Relaxed structures from a DFT study of Co substituting for Si at the (110) twin boundary in MnP-type NiSi

They can include metastable forms and reference structures, such as a clean host or a free molecule. Learned potentials proposed many of the starting structures, and made any amorphous part.

A periodic cell (CoNi48Si47, net moment 2.1 μB), relaxed in r2SCAN:
96
Lattice="10.2221 0 0 0 10.034 0 0 0 11.1379" pbc="T T T"
Si 6.018 0.842 0.472
Si 0.887 4.172 0.468
Si 6.004 4.18 0.464
Si 0.887 7.547 0.469
Si 6.004 7.539 0.464
Co 0.828 0.843 0.64
Ni 7.6 2.523 1.062
Ni 2.525 2.595 1.065
Ni 2.493 5.859 1.058
Ni 7.594 5.859 1.053
Ni 2.525 9.126 1.065
Ni 7.601 9.195 1.062
Ni 5.058 2.513 1.736
Ni 5.049 5.86 1.738
Ni 10.161 5.86 1.738
Ni 5.057 9.208 1.736
Ni 10.071 2.658 1.834
Ni 10.072 9.062 1.833
Si 3.388 0.844 2.247
Si 8.593 0.842 2.301
Si 3.46 4.202 2.342
Si 3.459 7.518 2.341
Si 8.519 4.228 2.36
Si 8.519 7.492 2.36
Si 1.605 2.531 3.222
Si 1.604 9.189 3.221
Si 6.726 2.5 3.254
Si 1.627 5.86 3.26
Si 6.712 5.86 3.272
Si 6.726 9.22 3.254
Ni 0.024 0.844 3.833
Ni 5.09 0.842 3.819
Ni 0.006 4.231 3.876
Ni 5.126 4.185 3.857
Ni 0.006 7.489 3.876
Ni 5.126 7.535 3.857
Ni 2.556 0.843 4.497
Ni 7.687 0.843 4.52
Ni 2.57 4.184 4.531
Ni 7.667 4.183 4.539
Ni 2.571 7.537 4.531
Ni 7.667 7.538 4.539
Si 4.161 2.506 5.109
Si 9.29 2.522 5.103
Si 4.17 5.86 5.125
Si 4.161 9.215 5.11
Si 9.29 9.199 5.102
Si 9.265 5.861 5.151
Si 0.891 0.843 6.034
Si 5.994 0.843 6.02
Si 0.89 4.197 6.05
Si 0.889 7.522 6.048
Si 5.992 4.185 6.056
Si 5.992 7.534 6.056
Ni 2.489 2.512 6.632
Ni 7.601 2.512 6.62
Ni 2.493 5.86 6.637
Ni 2.489 9.207 6.632
Ni 7.602 9.207 6.62
Ni 7.59 5.86 6.653
Ni 5.044 2.506 7.307
Ni 10.163 2.522 7.296
Ni 5.051 5.86 7.324
Ni 10.15 5.86 7.33
Ni 5.044 9.215 7.307
Ni 10.163 9.198 7.296
Si 3.439 0.843 7.909
Si 8.557 0.843 7.883
Si 3.442 4.183 7.901
Si 8.555 4.178 7.905
Si 3.442 7.538 7.901
Si 8.555 7.543 7.906
Si 1.602 2.499 8.85
Si 6.733 2.507 8.821
Si 1.612 5.86 8.83
Si 6.733 9.212 8.821
Si 6.739 5.86 8.855
Si 1.602 9.222 8.851
Ni 0.005 0.843 9.35
Ni 5.141 0.842 9.411
Ni 0.012 4.179 9.419
Ni 5.132 4.183 9.41
Ni 0.013 7.54 9.419
Ni 5.131 7.537 9.41
Ni 2.592 0.844 10.075
Ni 7.697 0.844 10.092
Ni 2.571 4.193 10.086
Ni 7.701 4.158 10.098
Ni 2.571 7.528 10.087
Ni 7.701 7.562 10.099
Si 9.377 2.448 10.747
Si 4.169 2.51 10.678
Si 4.183 5.86 10.678
Si 9.279 5.86 10.676
Si 4.168 9.211 10.678
Si 9.377 9.273 10.747

A periodic cell (CoNi72Si71, net moment 2 μB), relaxed in r2SCAN with the first 24 atoms held:
144
Lattice="5.5689 6.1081 0 -5.5689 6.1081 0 0 0 25.0817" pbc="T T T"
Ni -0.311 5.533 0.007
Ni -0.311 11.641 0.007
Si -0.963 3.313 0.412
Si -0.963 9.421 0.412
Si -1.763 7.01 0.972
Si 3.806 7.011 0.972
Ni 0.387 1.621 1.335
Ni -2.457 4.832 1.305
Ni 3.112 4.832 1.305
Ni 0.387 7.729 1.335
Si -4.619 5.471 1.932
Si 0.95 5.47 1.932
Si -1.834 2.417 23.15
Si -1.834 8.524 23.15
Ni -2.398 4.675 23.747
Ni 3.171 4.675 23.747
Ni 0.327 1.778 23.777
Ni 0.327 7.886 23.777
Si 1.022 3.957 24.109
Si 1.022 10.065 24.109
Si -3.747 6.367 24.67
Si 1.822 6.367 24.67
Ni -3.096 8.587 25.075
Ni 2.473 8.587 25.075
Si 1.891 3.081 2.244
Si 1.891 9.19 2.244
Ni -0.346 3.759 2.738
Ni -0.345 9.867 2.738
Ni -3.112 6.897 2.867
Ni 2.458 6.897 2.867
Si -0.902 1.531 3.28
Si -0.905 7.637 3.277
Si -1.857 5.16 3.644
Si 3.714 5.16 3.643
Ni -2.443 2.934 4.206
Ni -5.227 5.914 4.171
Ni 0.342 5.915 4.169
Ni -2.444 9.042 4.206
Si 0.937 3.654 4.662
Si 0.937 9.764 4.663
Si -3.716 7.331 5.101
Si 1.86 7.329 5.101
Ni -0.342 1.949 5.549
Ni -0.343 8.058 5.539
Ni -3.125 5.069 5.595
Ni 2.448 5.071 5.591
Si -0.925 5.788 6.085
Si 4.647 5.784 6.09
Si -1.861 3.349 6.478
Si -1.864 9.456 6.48
Ni 0.335 4.064 6.963
Ni -2.453 7.184 7.01
Ni 3.126 7.184 7.02
Ni 0.333 10.168 6.97
Si 0.913 1.815 7.485
Si 0.926 7.91 7.453
Si -3.738 5.484 7.897
Si 1.844 5.476 7.893
Ni -0.342 6.2 8.348
Ni 2.437 3.221 8.392
Ni 5.22 6.216 8.366
Ni 2.442 9.331 8.383
Si -0.919 3.969 8.925
Si -0.936 10.101 8.931
Si -1.882 7.608 9.26
Si 3.677 7.612 9.309
Ni 0.326 2.24 9.741
Ni 0.308 8.354 9.66
Ni -2.438 5.381 9.797
Ni 3.117 5.4 9.788
Si -4.717 6.048 10.342
Si 0.905 6.047 10.318
Si 1.897 3.695 10.644
Si 1.831 9.805 10.601
Ni -3.151 7.493 11.193
Ni 2.292 7.624 11.181
Ni -0.308 4.238 11.251
Ni -0.288 10.356 11.266
Si -1.103 2.007 11.637
Si -1.021 8.211 11.568
Si -1.795 5.798 12.101
Co 3.719 5.907 12.274
Ni -2.462 3.619 12.54
Ni 0.317 6.66 12.543
Ni 0.422 0.611 12.565
Ni 3.108 3.524 12.563
Si 0.973 2.801 12.924
Si 0.948 8.907 12.94
Si 1.819 5.213 13.421
Si -3.77 5.209 13.516
Ni -0.358 4.486 13.86
Ni -3.075 7.391 13.868
Ni 2.406 7.457 13.921
Ni -0.347 10.58 13.891
Si 4.599 6.753 14.365
Si -0.915 6.743 14.467
Si -1.875 3.052 14.787
Si -1.861 9.132 14.791
Ni 0.339 2.341 15.241
Ni 3.125 5.318 15.341
Ni 0.354 8.462 15.294
Ni -2.43 5.334 15.411
Si 0.919 4.581 15.782
Si 0.926 10.692 15.813
Si 1.866 7.041 16.184
Si -3.715 7.062 16.166
Ni 2.445 3.179 16.726
Ni -0.328 6.301 16.707
Ni 5.226 6.303 16.661
Ni 2.452 9.284 16.744
Si -0.922 2.444 17.183
Si -0.939 8.555 17.2
Si -1.841 4.881 17.629
Si 3.717 4.892 17.601
Ni 0.352 4.15 18.067
Ni -2.447 7.136 18.121
Ni 3.134 7.141 18.122
Ni 0.347 10.257 18.071
Si -4.651 6.417 18.594
Si 0.937 6.42 18.611
Si 1.862 2.748 18.996
Si 1.865 8.856 19.005
Ni -0.332 2.031 19.495
Ni -3.123 5.018 19.536
Ni 2.452 5.017 19.535
Ni -0.332 8.134 19.495
Si -0.921 4.289 19.983
Si -0.923 10.396 19.979
Si -1.842 6.717 20.424
Si 3.729 6.72 20.423
Ni -2.436 2.871 20.914
Ni -5.223 5.998 20.874
Ni 0.347 5.997 20.879
Ni -2.436 8.975 20.908
Si 0.936 2.114 21.441
Si 0.935 8.223 21.443
Si -3.689 4.59 21.803
Si 1.884 4.587 21.803
Ni -0.326 3.846 22.214
Ni -0.328 9.954 22.214
Ni -3.129 6.816 22.344
Ni 2.44 6.815 22.343
Si -0.894 6.136 22.84
Si 4.677 6.135 22.838

A periodic cell (CoNi72Si71, net moment 0.6 μB), relaxed in r2SCAN with the first 24 atoms held:
144
Lattice="5.5689 6.1081 0 -5.5689 6.1081 0 0 0 25.0817" pbc="T T T"
Ni -0.311 5.533 0.007
Ni -0.311 11.641 0.007
Si -0.963 3.313 0.412
Si -0.963 9.421 0.412
Si -1.763 7.01 0.972
Si 3.806 7.011 0.972
Ni 0.387 1.621 1.335
Ni -2.457 4.832 1.305
Ni 3.112 4.832 1.305
Ni 0.387 7.729 1.335
Si -4.619 5.471 1.932
Si 0.95 5.47 1.932
Si -1.834 2.417 23.15
Si -1.834 8.524 23.15
Ni -2.398 4.675 23.747
Ni 3.171 4.675 23.747
Ni 0.327 1.778 23.777
Ni 0.327 7.886 23.777
Si 1.022 3.957 24.109
Si 1.022 10.065 24.109
Si -3.747 6.367 24.67
Si 1.822 6.367 24.67
Ni -3.096 8.587 25.075
Ni 2.473 8.587 25.075
Si 1.895 3.082 2.247
Si 1.89 9.191 2.245
Ni -0.342 3.763 2.74
Ni -0.345 9.872 2.741
Ni -3.107 6.901 2.871
Ni 2.456 6.903 2.869
Si -0.904 1.534 3.275
Si -0.896 7.646 3.287
Si -1.846 5.169 3.644
Si 3.718 5.171 3.645
Ni -2.439 2.942 4.204
Ni -5.219 5.93 4.17
Ni 0.348 5.926 4.18
Ni -2.431 9.053 4.212
Si 0.95 3.667 4.658
Si 0.943 9.774 4.661
Si -3.696 7.345 5.111
Si 1.859 7.345 5.107
Ni -0.332 1.963 5.536
Ni -3.117 5.091 5.584
Ni 2.456 5.085 5.599
Ni -0.328 8.072 5.57
Si -0.927 5.814 6.101
Si 4.653 5.808 6.085
Si -1.845 3.374 6.465
Si -1.838 9.481 6.486
Ni 0.347 4.096 6.952
Ni -2.432 7.217 7.045
Ni 3.13 7.21 7.007
Ni 0.352 10.2 6.961
Si 0.939 1.833 7.456
Si 0.922 7.969 7.524
Si -3.716 5.513 7.891
Si 1.845 5.514 7.885
Ni 5.239 6.225 8.35
Ni 2.456 3.256 8.365
Ni -0.348 6.267 8.375
Ni 2.465 9.372 8.382
Si -0.921 4.021 8.894
Si -0.887 10.074 8.951
Si 3.714 7.644 9.255
Si -1.856 7.7 9.399
Ni 0.34 2.284 9.67
Ni -2.425 5.446 9.8
Ni 3.149 5.405 9.786
Ni 0.341 8.325 9.798
Si -4.666 6.1 10.322
Si 0.937 6.071 10.281
Si 1.858 3.689 10.584
Si 1.843 9.849 10.579
Ni -0.322 4.347 11.185
Ni -3.193 7.57 11.248
Ni 2.438 7.563 11.179
Ni -0.318 10.431 11.208
Si -0.986 2.181 11.58
Si 3.756 5.894 12.094
Si -1.735 5.987 12.061
Ni 3.052 3.783 12.444
Ni 0.301 0.56 12.549
Ni -2.444 3.675 12.495
Ni 0.47 6.517 12.466
Si 0.972 8.83 12.696
Co -1.132 8.182 12.83
Si 1.043 2.747 12.947
Si -3.825 5.154 13.464
Si 1.781 5.176 13.534
Ni -0.366 4.404 13.849
Ni 2.479 7.374 13.814
Ni -0.403 10.569 13.818
Ni -3.186 7.296 13.928
Si -0.918 6.607 14.428
Si 4.622 6.693 14.472
Si -1.94 9.141 14.732
Si -1.888 2.983 14.752
Ni 0.319 8.4 15.154
Ni 0.344 2.303 15.263
Ni -2.468 5.253 15.374
Ni 3.104 5.289 15.412
Si 0.887 4.537 15.804
Si 0.863 10.626 15.766
Si 1.828 7.039 16.129
Si -3.729 6.986 16.18
Ni 2.438 3.129 16.711
Ni -0.357 6.273 16.683
Ni 5.219 6.262 16.704
Ni 2.43 9.256 16.698
Si -0.928 8.524 17.126
Si -0.943 2.411 17.178
Si 3.707 4.837 17.624
Si -1.874 4.851 17.613
Ni 0.328 4.12 18.061
Ni -2.445 7.113 18.107
Ni 3.107 7.107 18.092
Ni 0.334 10.226 18.058
Si -4.643 6.394 18.605
Si 0.917 6.392 18.591
Si 1.861 2.725 18.987
Si 1.86 8.835 18.98
Ni -0.34 2.006 19.484
Ni -3.131 4.994 19.54
Ni 2.438 4.995 19.533
Ni -0.338 8.116 19.469
Si -0.931 4.27 19.977
Si -0.924 10.377 19.978
Si -1.848 6.706 20.413
Si 3.716 6.701 20.411
Ni -2.446 2.851 20.905
Ni -5.231 5.984 20.877
Ni 0.34 5.984 20.869
Ni -2.443 8.964 20.905
Si 0.928 2.103 21.435
Si 0.922 8.21 21.428
Si -3.688 4.579 21.803
Si 1.881 4.582 21.8
Ni -0.328 3.84 22.211
Ni -0.328 9.948 22.212
Ni -3.13 6.811 22.341
Ni 2.437 6.814 22.339
Si -0.893 6.133 22.834
Si 4.673 6.135 22.838

A periodic cell (CoNi72Si71, net moment 2.1 μB), relaxed in r2SCAN with the first 24 atoms held:
144
Lattice="5.5689 6.1081 0 -5.5689 6.1081 0 0 0 25.0817" pbc="T T T"
Ni -0.311 5.533 0.007
Ni -0.311 11.641 0.007
Si -0.963 3.313 0.412
Si -0.963 9.421 0.412
Si -1.763 7.01 0.972
Si 3.806 7.011 0.972
Ni 0.387 1.621 1.335
Ni -2.457 4.832 1.305
Ni 3.112 4.832 1.305
Ni 0.387 7.729 1.335
Si -4.619 5.471 1.932
Si 0.95 5.47 1.932
Si -1.834 2.417 23.15
Si -1.834 8.524 23.15
Ni -2.398 4.675 23.747
Ni 3.171 4.675 23.747
Ni 0.327 1.778 23.777
Ni 0.327 7.886 23.777
Si 1.022 3.957 24.109
Si 1.022 10.065 24.109
Si -3.747 6.367 24.67
Si 1.822 6.367 24.67
Ni -3.096 8.587 25.075
Ni 2.473 8.587 25.075
Si 1.888 3.084 2.24
Si 1.889 9.191 2.242
Ni -0.348 3.762 2.735
Ni -0.347 9.87 2.737
Ni -3.113 6.901 2.863
Ni 2.455 6.901 2.868
Si -0.908 1.536 3.276
Si -0.903 7.641 3.276
Si -1.853 5.168 3.64
Si 3.711 5.167 3.641
Ni -2.443 2.943 4.204
Ni -5.229 5.924 4.164
Ni 0.344 5.922 4.17
Ni -2.442 9.05 4.196
Si 0.939 3.661 4.654
Si 0.941 9.774 4.657
Si -3.718 7.342 5.093
Si 1.858 7.341 5.105
Ni -0.348 1.96 5.537
Ni -0.336 8.07 5.536
Ni -3.123 5.083 5.583
Ni 2.441 5.084 5.59
Si -0.929 5.806 6.082
Si 4.64 5.803 6.079
Si -1.847 9.474 6.448
Si -1.859 3.365 6.474
Ni 0.323 4.089 6.95
Ni -2.447 7.203 6.991
Ni 3.115 7.196 7.024
Ni 0.336 10.193 6.959
Si 0.926 1.844 7.461
Si 0.914 7.947 7.475
Si -3.725 5.511 7.876
Si 1.811 5.5 7.908
Ni 2.44 3.271 8.29
Ni 5.245 6.245 8.324
Ni -0.377 6.261 8.358
Ni 2.44 9.369 8.374
Si -0.98 10.118 8.907
Si -0.871 4.02 8.955
Si -1.981 7.673 9.294
Si 3.723 7.702 9.255
Ni 0.33 2.243 9.725
Ni 3.193 5.559 9.735
Ni 0.278 8.362 9.704
Ni -2.458 5.39 9.79
Si -4.701 6.05 10.293
Si 0.937 5.976 10.285
Si 1.815 9.789 10.604
Co 2.042 3.695 10.655
Ni 2.37 7.546 11.197
Ni -0.369 10.411 11.228
Ni -0.348 4.322 11.267
Ni -3.187 7.441 11.255
Si -1.057 2.145 11.582
Si -1.088 8.248 11.598
Si -1.822 5.805 12.11
Si 3.717 5.827 12.088
Ni 0.291 0.572 12.545
Ni -2.502 3.61 12.547
Ni 0.305 6.678 12.516
Ni 3.193 3.643 12.729
Si 1.026 2.819 12.753
Si 0.941 8.889 12.945
Si -3.798 5.223 13.512
Si 1.735 5.196 13.48
Ni -3.096 7.4 13.843
Ni 2.445 7.377 13.843
Ni -0.391 4.474 13.855
Ni -0.336 10.589 13.914
Si -0.923 6.735 14.458
Si 4.615 6.741 14.451
Si -1.889 3.017 14.771
Si -1.849 9.106 14.841
Ni 0.346 2.339 15.228
Ni 0.365 8.444 15.293
Ni -2.437 5.321 15.398
Ni 3.113 5.289 15.355
Si 0.896 4.556 15.798
Si 0.936 10.678 15.826
Si 1.872 7.026 16.17
Si -3.713 7.055 16.153
Ni 2.439 3.166 16.746
Ni -0.332 6.287 16.705
Ni 5.23 6.285 16.689
Ni 2.458 9.265 16.739
Si -0.919 2.432 17.172
Si -0.932 8.542 17.207
Si -1.846 4.868 17.626
Si 3.715 4.877 17.612
Ni 0.347 4.139 18.073
Ni -2.447 7.123 18.116
Ni 3.134 7.128 18.119
Ni 0.348 10.246 18.078
Si -4.642 6.41 18.603
Si 0.936 6.411 18.609
Si 1.865 2.736 19.006
Si 1.871 8.846 19.004
Ni -0.332 2.022 19.491
Ni -3.121 5.011 19.54
Ni 2.451 5.009 19.538
Ni -0.33 8.128 19.496
Si -0.92 4.282 19.986
Si -0.922 10.389 19.987
Si -1.842 6.713 20.424
Si 3.729 6.714 20.424
Ni -2.435 2.866 20.914
Ni -5.223 5.993 20.877
Ni 0.348 5.993 20.879
Ni -2.436 8.972 20.915
Si 0.933 2.111 21.441
Si 0.935 8.219 21.444
Si -3.687 4.586 21.805
Si 1.883 4.586 21.805
Ni -0.326 3.844 22.216
Ni -0.326 9.952 22.217
Ni -3.129 6.814 22.345
Ni 2.441 6.813 22.345
Si -0.893 6.135 22.84
Si 4.676 6.135 22.839

A periodic cell (CoNi72Si71, net moment 2.1 μB), relaxed in r2SCAN with the first 24 atoms held:
144
Lattice="5.5689 6.1081 0 -5.5689 6.1081 0 0 0 25.0817" pbc="T T T"
Ni -0.311 5.533 0.007
Ni -0.311 11.641 0.007
Si -0.963 3.313 0.412
Si -0.963 9.421 0.412
Si -1.763 7.01 0.972
Si 3.806 7.011 0.972
Ni 0.387 1.621 1.335
Ni -2.457 4.832 1.305
Ni 3.112 4.832 1.305
Ni 0.387 7.729 1.335
Si -4.619 5.471 1.932
Si 0.95 5.47 1.932
Si -1.834 2.417 23.15
Si -1.834 8.524 23.15
Ni -2.398 4.675 23.747
Ni 3.171 4.675 23.747
Ni 0.327 1.778 23.777
Ni 0.327 7.886 23.777
Si 1.022 3.957 24.109
Si 1.022 10.065 24.109
Si -3.747 6.367 24.67
Si 1.822 6.367 24.67
Ni -3.096 8.587 25.075
Ni 2.473 8.587 25.075
Si 1.894 3.083 2.243
Si 1.888 9.192 2.241
Ni -0.343 3.762 2.73
Ni -0.346 9.869 2.741
Ni -3.111 6.902 2.858
Ni 2.459 6.901 2.863
Si -0.905 1.535 3.276
Si -0.901 7.638 3.274
Si -1.848 5.169 3.636
Si 3.717 5.169 3.649
Ni -2.438 2.945 4.195
Ni -5.226 5.924 4.162
Ni 0.354 5.919 4.165
Ni -2.432 9.051 4.204
Si 0.95 3.665 4.651
Si 0.948 9.781 4.66
Si -3.723 7.344 5.076
Si 1.867 7.339 5.092
Ni -0.338 1.966 5.536
Ni -0.322 8.083 5.527
Ni -3.119 5.086 5.569
Ni 2.463 5.076 5.604
Si -0.93 5.819 6.072
Si 4.666 5.809 6.093
Si -1.853 3.378 6.457
Si -1.824 9.472 6.489
Ni 0.319 4.105 6.914
Ni -2.437 7.231 6.923
Ni 3.14 7.214 6.995
Ni 0.374 10.221 6.979
Si 0.968 1.838 7.454
Si 0.919 7.959 7.458
Si -3.633 5.55 7.918
Si 1.811 5.567 7.872
Ni 2.36 3.409 8.292
Ni -0.334 6.235 8.331
Ni 5.263 6.209 8.359
Ni 2.472 9.352 8.364
Si -0.898 4.006 8.893
Si -0.984 10.015 8.899
Si 3.714 7.626 9.257
Co -2.078 7.701 9.317
Ni 0.357 2.253 9.678
Ni 0.383 8.376 9.666
Ni 3.136 5.412 9.796
Ni -2.411 5.347 9.854
Si -4.626 6.077 10.322
Si 0.875 6.084 10.291
Si 1.88 3.66 10.59
Si 1.847 9.787 10.593
Ni -0.297 4.312 11.241
Ni 2.407 7.527 11.205
Ni -0.321 10.404 11.224
Ni -3.285 7.549 11.416
Si -1.092 8.203 11.425
Si -1.017 2.141 11.573
Si 3.744 5.824 12.096
Si -1.813 5.852 12.098
Ni -2.469 3.634 12.525
Ni 3.113 3.633 12.544
Ni 0.301 6.692 12.539
Ni 0.265 0.548 12.585
Si 0.921 8.911 12.879
Si 0.965 2.791 12.964
Si -3.802 5.211 13.502
Si 1.765 5.217 13.498
Ni -0.385 4.491 13.869
Ni -3.141 7.392 13.929
Ni 2.428 7.407 13.851
Ni -0.385 10.598 13.874
Si -0.964 6.748 14.463
Si 4.59 6.76 14.481
Si -1.903 3.038 14.774
Si -1.888 9.147 14.785
Ni 0.335 8.462 15.246
Ni 0.328 2.358 15.285
Ni -2.466 5.321 15.408
Ni 3.1 5.326 15.408
Si 0.895 4.585 15.81
Si 0.889 10.687 15.812
Si -3.738 7.052 16.196
Si 1.835 7.062 16.172
Ni 2.433 3.176 16.741
Ni -0.355 6.303 16.705
Ni 5.212 6.302 16.712
Ni 2.429 9.287 16.735
Si -0.954 2.45 17.196
Si -0.942 8.558 17.184
Si -1.865 4.882 17.632
Si 3.705 4.879 17.633
Ni 0.333 4.147 18.075
Ni -2.453 7.14 18.124
Ni 3.11 7.138 18.121
Ni 0.334 10.258 18.079
Si -4.651 6.42 18.619
Si 0.917 6.419 18.612
Si 1.854 2.75 19.007
Si 1.854 8.859 19.004
Ni -0.343 2.032 19.5
Ni -3.131 5.02 19.548
Ni 2.437 5.02 19.545
Ni -0.343 8.139 19.495
Si -0.932 4.29 19.989
Si -0.932 10.398 19.991
Si -1.848 6.721 20.428
Si 3.72 6.72 20.427
Ni -2.445 2.869 20.915
Ni -5.23 5.998 20.884
Ni 0.339 5.999 20.88
Ni -2.444 8.978 20.916
Si 0.929 2.115 21.446
Si 0.927 8.223 21.442
Si -3.693 4.59 21.808
Si 1.876 4.591 21.808
Ni -0.331 3.848 22.217
Ni -0.331 9.956 22.219
Ni -3.134 6.817 22.349
Ni 2.434 6.818 22.347
Si -0.897 6.138 22.841
Si 4.671 6.138 22.843

A periodic cell (CoNi72Si71, net moment 2.1 μB), relaxed in r2SCAN with the first 24 atoms held:
144
Lattice="5.5689 6.1081 0 -5.5689 6.1081 0 0 0 25.0817" pbc="T T T"
Ni -0.311 5.533 0.007
Ni -0.311 11.641 0.007
Si -0.963 3.313 0.412
Si -0.963 9.421 0.412
Si -1.763 7.01 0.972
Si 3.806 7.011 0.972
Ni 0.387 1.621 1.335
Ni -2.457 4.832 1.305
Ni 3.112 4.832 1.305
Ni 0.387 7.729 1.335
Si -4.619 5.471 1.932
Si 0.95 5.47 1.932
Si -1.834 2.417 23.15
Si -1.834 8.524 23.15
Ni -2.398 4.675 23.747
Ni 3.171 4.675 23.747
Ni 0.327 1.778 23.777
Ni 0.327 7.886 23.777
Si 1.022 3.957 24.109
Si 1.022 10.065 24.109
Si -3.747 6.367 24.67
Si 1.822 6.367 24.67
Ni -3.096 8.587 25.075
Ni 2.473 8.587 25.075
Si 1.89 3.084 2.247
Si 1.885 9.192 2.243
Ni -0.345 3.76 2.735
Ni -0.351 9.874 2.739
Ni -3.114 6.904 2.858
Ni 2.456 6.902 2.862
Si -0.908 1.535 3.275
Si -0.904 7.65 3.279
Si -1.857 5.166 3.626
Si 3.707 5.168 3.651
Ni -2.444 2.943 4.199
Ni -5.234 5.92 4.165
Ni 0.35 5.93 4.153
Ni -2.44 9.051 4.209
Si 0.946 3.677 4.66
Si 0.935 9.764 4.656
Si -3.734 7.347 5.08
Si 1.865 7.34 5.099
Ni -0.347 1.971 5.532
Ni -3.131 5.082 5.573
Ni 2.45 5.091 5.611
Ni -0.337 8.067 5.556
Si -0.956 5.794 6.016
Si 4.65 5.807 6.091
Si -1.851 3.371 6.473
Si -1.855 9.486 6.482
Ni 0.343 4.096 6.941
Ni -2.471 7.227 6.962
Ni 3.134 7.205 7.013
Ni 0.354 10.196 6.961
Si 0.927 1.853 7.459
Si 0.953 7.936 7.467
Si -3.705 5.519 7.882
Si 1.784 5.545 7.986
Ni -0.431 6.258 8.169
Ni 5.246 6.245 8.349
Ni 2.445 3.267 8.394
Ni 2.471 9.37 8.378
Si -0.878 4.023 8.918
Si -0.921 10.136 8.902
Si -1.848 7.648 9.236
Si 3.675 7.631 9.283
Ni 0.349 8.435 9.639
Ni 0.34 2.26 9.706
Ni -2.393 5.421 9.803
Ni 3.182 5.413 9.813
Co 0.738 6.023 10.23
Si -4.639 6.082 10.302
Si 1.784 3.816 10.612
Si 1.882 9.797 10.614
Ni 2.408 7.534 11.245
Ni -3.134 7.557 11.193
Ni -0.285 10.432 11.244
Ni -0.37 4.184 11.313
Si -0.957 8.224 11.519
Si -1.048 2.083 11.598
Si -1.773 5.826 12.107
Si 3.755 5.814 12.105
Ni 0.329 0.554 12.545
Ni 3.126 3.599 12.511
Ni -2.476 3.606 12.573
Ni 0.319 6.691 12.614
Si 0.98 2.785 12.911
Si 0.976 8.893 12.94
Si -3.791 5.197 13.506
Si 1.784 5.192 13.476
Ni -3.11 7.379 13.846
Ni -0.369 4.48 13.873
Ni 2.477 7.375 13.868
Ni -0.376 10.587 13.875
Si -0.961 6.739 14.481
Si 4.636 6.738 14.464
Si -1.873 3.02 14.791
Si -1.891 9.134 14.773
Ni 0.355 2.345 15.269
Ni 0.347 8.441 15.259
Ni -2.454 5.312 15.407
Ni 3.121 5.314 15.398
Si 0.916 4.574 15.804
Si 0.906 10.67 15.811
Si -3.712 7.047 16.175
Si 1.856 7.044 16.175
Ni 2.445 3.167 16.736
Ni -0.339 6.292 16.708
Ni 5.232 6.291 16.703
Ni 2.446 9.271 16.741
Si -0.932 2.438 17.191
Si -0.934 8.548 17.185
Si -1.852 4.871 17.633
Si 3.717 4.873 17.626
Ni 0.346 4.141 18.072
Ni -2.443 7.131 18.123
Ni 3.127 7.129 18.122
Ni 0.346 10.249 18.075
Si -4.64 6.412 18.614
Si 0.93 6.412 18.613
Si 1.864 2.743 19.003
Si 1.866 8.851 19.005
Ni -0.333 2.025 19.496
Ni -3.121 5.014 19.547
Ni 2.448 5.014 19.543
Ni -0.333 8.132 19.493
Si -0.92 4.283 19.988
Si -0.922 10.392 19.988
Si -1.839 6.716 20.427
Si 3.728 6.716 20.427
Ni -2.437 2.866 20.915
Ni -5.223 5.994 20.881
Ni 0.347 5.995 20.882
Ni -2.437 8.974 20.913
Si 0.934 2.112 21.443
Si 0.934 8.221 21.443
Si -3.688 4.586 21.807
Si 1.882 4.587 21.806
Ni -0.327 3.845 22.218
Ni -0.327 9.953 22.217
Ni -3.129 6.814 22.345
Ni 2.44 6.814 22.346
Si -0.894 6.136 22.841
Si 4.676 6.136 22.842
